Relaxed structures from a DFT study of Ru substituting for Rh at the Σ3 (111)[1-10] symmetric tilt grain boundary in CsCl-type RhAl

They can include metastable forms and reference structures, such as a clean host or a free molecule. Learned potentials proposed many of the starting structures, and made any amorphous part.

A periodic cell (Al64Rh63Ru), relaxed in r2SCAN:
128
Lattice="11.9142 0 0 0 11.9142 0 0 0 11.9142" pbc="T T T"
Rh 2.994 0 0
Rh 5.956 0 0
Rh 8.917 0 0
Ru 11.913 0 0
Rh 2.98 2.981 0
Rh 5.956 2.979 0
Rh 8.931 2.981 0
Rh 11.913 2.996 0
Rh 2.977 5.957 0
Rh 5.956 5.957 0
Rh 8.934 5.957 0
Rh 11.913 5.957 0
Rh 2.98 8.933 0
Rh 5.956 8.935 0
Rh 8.931 8.933 0
Rh 11.913 8.918 0.001
Al 1.476 1.478 1.478
Al 4.465 1.489 1.489
Al 7.446 1.489 1.489
Al 10.435 1.478 1.478
Al 1.488 4.467 1.489
Al 4.466 4.467 1.489
Al 7.445 4.467 1.489
Al 10.424 4.467 1.489
Al 1.488 7.447 1.489
Al 4.466 7.447 1.489
Al 7.445 7.447 1.489
Al 10.424 7.447 1.489
Al 1.476 10.437 1.478
Al 4.465 10.425 1.489
Al 7.446 10.425 1.489
Al 10.435 10.437 1.478
Rh 2.98 0 2.982
Rh 5.956 0 2.979
Rh 8.931 0 2.982
Rh 11.913 0 2.996
Rh 2.974 2.976 2.976
Rh 5.955 2.978 2.979
Rh 8.937 2.975 2.976
Rh 11.913 2.981 2.982
Rh 2.977 5.957 2.979
Rh 5.956 5.957 2.979
Rh 8.935 5.957 2.979
Rh 11.913 5.957 2.979
Rh 2.974 8.939 2.976
Rh 5.956 8.936 2.979
Rh 8.937 8.939 2.976
Rh 11.913 8.933 2.982
Al 1.487 1.489 4.467
Al 4.466 1.489 4.468
Al 7.445 1.489 4.468
Al 10.424 1.489 4.467
Al 1.487 4.467 4.468
Al 4.465 4.467 4.467
Al 7.446 4.467 4.467
Al 10.424 4.467 4.468
Al 1.487 7.447 4.468
Al 4.465 7.447 4.467
Al 7.446 7.448 4.467
Al 10.424 7.447 4.468
Al 1.487 10.425 4.467
Al 4.466 10.425 4.468
Al 7.445 10.425 4.468
Al 10.424 10.425 4.467
Rh 2.977 0 5.957
Rh 5.956 0 5.957
Rh 8.934 0 5.958
Rh 11.913 0 5.957
Rh 2.977 2.978 5.958
Rh 5.956 2.979 5.958
Rh 8.934 2.978 5.957
Rh 11.913 2.979 5.958
Rh 2.978 5.957 5.957
Rh 5.956 5.957 5.957
Rh 8.934 5.957 5.957
Rh 11.913 5.957 5.957
Rh 2.977 8.936 5.958
Rh 5.956 8.935 5.957
Rh 8.934 8.936 5.957
Rh 11.913 8.935 5.957
Al 1.487 1.489 7.448
Al 4.466 1.489 7.447
Al 7.445 1.489 7.447
Al 10.424 1.489 7.448
Al 1.487 4.467 7.447
Al 4.465 4.467 7.448
Al 7.446 4.467 7.448
Al 10.424 4.468 7.447
Al 1.487 7.447 7.447
Al 4.465 7.448 7.448
Al 7.446 7.448 7.448
Al 10.424 7.447 7.447
Al 1.487 10.425 7.448
Al 4.466 10.425 7.447
Al 7.445 10.425 7.447
Al 10.424 10.425 7.448
Rh 2.98 0 8.933
Rh 5.956 0 8.936
Rh 8.931 0 8.933
Rh 11.913 0 8.919
Rh 2.974 2.976 8.939
Rh 5.956 2.978 8.936
Rh 8.937 2.976 8.939
Rh 11.913 2.981 8.933
Rh 2.977 5.957 8.936
Rh 5.955 5.957 8.936
Rh 8.934 5.957 8.936
Rh 11.913 5.957 8.936
Rh 2.974 8.939 8.939
Rh 5.956 8.936 8.936
Rh 8.937 8.939 8.939
Rh 11.913 8.933 8.933
Al 1.476 1.478 10.437
Al 4.465 1.489 10.426
Al 7.446 1.489 10.426
Al 10.435 1.478 10.437
Al 1.487 4.467 10.425
Al 4.466 4.467 10.426
Al 7.445 4.467 10.426
Al 10.424 4.467 10.426
Al 1.487 7.447 10.426
Al 4.466 7.447 10.426
Al 7.445 7.447 10.426
Al 10.424 7.447 10.426
Al 1.476 10.437 10.437
Al 4.465 10.425 10.426
Al 7.446 10.425 10.426
Al 10.436 10.437 10.437

A periodic cell (Al56Rh55Ru), relaxed in r2SCAN with the first 20 atoms held:
112
Lattice="8.4246 0 0 4.2123 7.2959 0 0 0 24.8671" pbc="T T T"
Rh 2.106 1.216 0
Rh 6.318 1.216 0
Rh 4.212 4.864 0
Rh 8.425 4.864 0
Al 0 0 1.223
Al 4.212 0 1.223
Al 2.106 3.648 1.223
Al 6.318 3.648 1.223
Rh 4.212 2.432 1.934
Rh 8.425 2.432 1.934
Rh 6.318 6.08 1.934
Rh 10.531 6.08 1.934
Rh 4.212 2.432 22.933
Rh 8.425 2.432 22.933
Rh 6.318 6.08 22.933
Rh 10.531 6.08 22.933
Al 0 0 23.644
Al 4.212 0 23.644
Al 2.106 3.648 23.644
Al 6.318 3.648 23.644
Al 2.106 1.216 2.712
Al 6.318 1.216 2.712
Al 4.212 4.864 2.712
Al 8.424 4.864 2.712
Rh -0.001 -0.001 3.679
Rh 4.212 -0.001 3.679
Rh 2.106 3.647 3.679
Rh 6.318 3.647 3.679
Al 4.211 2.431 4.483
Al 8.424 2.431 4.481
Al 6.318 6.079 4.481
Al 10.53 6.079 4.481
Rh 2.106 1.215 5.361
Rh 6.317 1.215 5.361
Rh 4.211 4.862 5.362
Rh 8.423 4.862 5.364
Al 2.105 3.645 6.22
Al 6.317 3.645 6.22
Al 4.211 7.293 6.219
Al 8.423 7.293 6.22
Rh 4.211 2.428 7.082
Rh 8.423 2.427 7.076
Rh 6.316 6.077 7.076
Rh 10.53 6.077 7.077
Al 2.104 1.212 7.957
Al 6.317 1.212 7.957
Al 4.211 4.86 7.957
Al 8.423 4.86 7.963
Rh 6.319 3.645 8.759
Rh 10.526 3.645 8.759
Rh 4.21 7.291 8.759
Rh 8.423 7.288 8.759
Al 4.21 2.426 9.743
Al 8.423 2.431 9.729
Al 6.32 6.072 9.729
Al 10.525 6.072 9.729
Rh 2.097 1.206 10.498
Rh 6.323 1.206 10.498
Rh 4.21 4.866 10.498
Rh 8.423 4.858 10.521
Al 4.21 0.012 11.219
Al 2.119 3.633 11.219
Al 6.301 3.633 11.219
Al 4.21 7.29 11.213
Ru 4.21 2.43 12.433
Rh 8.422 2.421 12.434
Rh 6.308 6.083 12.433
Rh 10.537 6.083 12.434
Al 4.21 0.012 13.648
Al 2.119 3.633 13.648
Al 6.301 3.633 13.648
Al 4.21 7.29 13.654
Rh 8.422 4.858 14.346
Rh 2.097 1.206 14.369
Rh 6.323 1.206 14.369
Rh 4.21 4.866 14.369
Al 4.21 2.426 15.124
Al 8.422 2.431 15.138
Al 6.32 6.072 15.138
Al 10.525 6.072 15.138
Rh 6.32 3.645 16.108
Rh 10.526 3.645 16.108
Rh 4.21 7.291 16.108
Rh 8.423 7.288 16.108
Al 2.104 1.211 16.91
Al 6.317 1.211 16.91
Al 4.211 4.859 16.91
Al 8.423 4.859 16.904
Rh 4.211 2.428 17.785
Rh 8.423 2.427 17.791
Rh 6.316 6.077 17.79
Rh 10.53 6.077 17.791
Al 2.105 3.645 18.647
Al 6.317 3.645 18.647
Al 4.211 7.293 18.648
Al 8.423 7.293 18.647
Rh 2.106 1.215 19.506
Rh 6.317 1.215 19.506
Rh 4.211 4.862 19.505
Rh 8.423 4.862 19.503
Al 4.212 2.431 20.384
Al 8.424 2.431 20.386
Al 6.318 6.079 20.386
Al 10.53 6.079 20.386
Rh -0.001 -0.001 21.188
Rh 4.212 -0.001 21.188
Rh 2.106 3.647 21.188
Rh 6.318 3.647 21.188
Al 2.106 1.216 22.155
Al 6.318 1.216 22.156
Al 4.212 4.864 22.155
Al 8.424 4.864 22.154

A periodic cell (Al56Rh55Ru), relaxed in r2SCAN with the first 20 atoms held:
112
Lattice="8.4246 0 0 4.2123 7.2959 0 0 0 24.8671" pbc="T T T"
Rh 2.106 1.216 0
Rh 6.318 1.216 0
Rh 4.212 4.864 0
Rh 8.425 4.864 0
Al 0 0 1.223
Al 4.212 0 1.223
Al 2.106 3.648 1.223
Al 6.318 3.648 1.223
Rh 4.212 2.432 1.934
Rh 8.425 2.432 1.934
Rh 6.318 6.08 1.934
Rh 10.531 6.08 1.934
Rh 4.212 2.432 22.933
Rh 8.425 2.432 22.933
Rh 6.318 6.08 22.933
Rh 10.531 6.08 22.933
Al 0 0 23.644
Al 4.212 0 23.644
Al 2.106 3.648 23.644
Al 6.318 3.648 23.644
Al 2.106 1.216 2.715
Al 6.318 1.216 2.713
Al 4.212 4.864 2.713
Al 8.424 4.864 2.712
Rh 0 0 3.678
Rh 4.211 0 3.678
Rh 2.106 3.647 3.678
Rh 6.318 3.647 3.679
Al 4.212 2.431 4.482
Al 8.424 2.431 4.482
Al 6.318 6.079 4.482
Al 10.53 6.079 4.481
Rh 2.105 1.214 5.367
Rh 6.318 1.213 5.36
Rh 4.21 4.863 5.36
Rh 8.425 4.863 5.36
Al 2.105 3.645 6.22
Al 6.317 3.645 6.221
Al 4.212 7.294 6.22
Al 8.423 7.294 6.22
Rh 4.214 2.43 7.073
Rh 8.421 2.43 7.073
Rh 6.317 6.073 7.073
Rh 10.53 6.076 7.075
Al 2.105 1.211 7.983
Al 6.317 1.213 7.961
Al 4.213 4.859 7.961
Al 8.422 4.859 7.961
Rh 6.317 3.643 8.764
Rh 10.529 3.651 8.75
Rh 8.43 7.287 8.75
Rh 12.628 7.287 8.751
Al 4.198 2.419 9.729
Al 8.436 2.419 9.73
Al 6.317 6.09 9.73
Al 10.529 6.074 9.725
Ru 2.105 1.211 10.526
Rh 6.317 1.212 10.512
Rh 4.213 4.857 10.513
Rh 8.421 4.857 10.513
Al 0.008 0 11.204
Al 4.201 0 11.204
Al 2.104 3.631 11.204
Al 6.317 3.642 11.216
Rh 4.213 2.433 12.448
Rh 8.42 2.433 12.448
Rh 6.317 6.075 12.447
Rh 10.529 6.078 12.433
Al 2.104 3.642 13.646
Al 4.21 7.29 13.646
Al 8.422 7.29 13.646
Al 6.316 3.642 13.658
Rh 2.104 1.21 14.352
Rh 6.316 1.21 14.363
Rh 4.21 4.859 14.363
Rh 8.423 4.859 14.363
Al 4.209 2.426 15.139
Al 8.424 2.426 15.139
Al 6.316 6.076 15.139
Al 10.528 6.074 15.14
Rh 2.104 3.641 16.104
Rh 6.316 3.643 16.111
Rh 4.212 7.292 16.104
Rh 8.421 7.292 16.104
Al 2.104 1.211 16.906
Al 6.317 1.211 16.909
Al 4.21 4.86 16.909
Al 8.423 4.86 16.909
Rh 4.211 2.428 17.788
Rh 8.423 2.428 17.788
Rh 6.317 6.076 17.789
Rh 10.529 6.076 17.788
Al 2.105 3.645 18.646
Al 6.317 3.645 18.65
Al 4.211 7.293 18.646
Al 8.423 7.293 18.646
Rh 2.105 1.214 19.505
Rh 6.317 1.214 19.505
Rh 4.211 4.862 19.505
Rh 8.424 4.862 19.505
Al 4.212 2.431 20.386
Al 8.424 2.431 20.386
Al 6.318 6.079 20.386
Al 10.53 6.079 20.386
Rh 2.106 3.647 21.188
Rh 6.318 3.647 21.188
Rh 4.211 7.295 21.188
Rh 8.424 7.295 21.188
Al 2.106 1.216 22.155
Al 6.318 1.216 22.156
Al 4.212 4.864 22.155
Al 8.424 4.864 22.156
